Relaxed crystal structures

Ca2Pb (Fm-3m), relaxed in PBE:
{"group": "Fm-3m", "cell": {"a": 7.638}, "sites": [["Ca", "8c", 0.25, 0.25, 0.25], ["Pb", "4a", 0, 0, 0]]}

Ca6Pb2Sn (P-3m1), relaxed in PBE:
{"group": "P-3m1", "cell": {"a": 5.385, "c": 13.188}, "sites": [["Sn", "1a", 0, 0, 0], ["Pb", "2d", "1/3", "2/3", 0.3325], ["Ca", "2c", 0, 0, 0.2484], ["Ca", "2d", "1/3", "2/3", 0.0819], ["Ca", "2d", "1/3", "2/3", 0.5836]]}

K2Ca8Pb3Bi2 (I4/mmm), relaxed in PBE:
{"group": "I4/mmm", "cell": {"a": 5.397, "c": 40.116}, "sites": [["Pb", "2a", 0, 0, 0], ["Pb", "4e", 0, 0, 0.4047], ["Bi", "4e", 0, 0, 0.1879], ["K", "4e", 0, 0, 0.2786], ["Ca", "8g", 0, 0.5, 0.0477], ["Ca", "8g", 0, 0.5, 0.1425]]}

Na2Ca8Pb3Bi2 (I4/mmm), relaxed in PBE:
{"group": "I4/mmm", "cell": {"a": 5.368, "c": 38.823}, "sites": [["Pb", "2a", 0, 0, 0], ["Pb", "4e", 0, 0, 0.4013], ["Bi", "4e", 0, 0, 0.1942], ["Na", "4e", 0, 0, 0.2754], ["Ca", "8g", 0, 0.5, 0.0494], ["Ca", "8g", 0, 0.5, 0.1477]]}

Cs2Ca8Pb3Bi2 (I4/mmm), relaxed in PBE:
{"group": "I4/mmm", "cell": {"a": 5.434, "c": 41.418}, "sites": [["Pb", "2a", 0, 0, 0], ["Pb", "4e", 0, 0, 0.408], ["Bi", "4e", 0, 0, 0.1814], ["Cs", "4e", 0, 0, 0.2807], ["Ca", "8g", 0, 0.5, 0.046], ["Ca", "8g", 0, 0.5, 0.1376]]}

CaCdPb (P-62m), relaxed in PBE:
{"group": "P-62m", "cell": {"a": 7.875, "c": 4.812}, "sites": [["Ca", "3f", 0.4286, 0, 0], ["Pb", "1a", 0, 0, 0], ["Pb", "2d", "1/3", "2/3", 0.5], ["Cd", "3g", 0.7507, 0, 0.5]]}

Ca2CdPb (Fm-3m), relaxed in PBE:
{"group": "Fm-3m", "cell": {"a": 7.787}, "sites": [["Ca", "8c", 0.25, 0.25, 0.25], ["Pb", "4a", 0, 0, 0], ["Cd", "4b", 0.5, 0.5, 0.5]]}
